Relaxed crystal structures

Ti8Os8P8H (Pm), no spin, relaxed in r2SCAN:
{"group": "Pm", "cell": {"a": 6.213, "b": 7.585, "c": 7.105, "beta": 90.08}, "sites": [["Ti", "1a", 0.022, 0, 0.1774], ["Ti", "1b", 0.0229, 0.5, 0.1755], ["Ti", "1a", 0.5248, 0, 0.3218], ["Ti", "1b", 0.5261, 0.5, 0.3264], ["Ti", "2c", 0.4802, 0.2562, 0.6776], ["Ti", "2c", 0.9781, 0.2518, 0.8254], ["Os", "1a", 0.1622, 0, 0.5602], ["Os", "1b", 0.1559, 0.5, 0.5607], ["Os", "1a", 0.6573, 0, 0.9393], ["Os", "1b", 0.6582, 0.5, 0.9428], ["Os", "2c", 0.3455, 0.2508, 0.061], ["Os", "2c", 0.8455, 0.2486, 0.4414], ["P", "1a", 0.2711, 0, 0.8816], ["P", "1b", 0.272, 0.5, 0.8755], ["P", "1a", 0.777, 0, 0.6284], ["P", "1b", 0.774, 0.5, 0.6268], ["P", "2c", 0.2259, 0.2536, 0.3713], ["P", "2c", 0.7289, 0.2493, 0.1273], ["H", "1a", 0.438, 0, 0.5756]]}
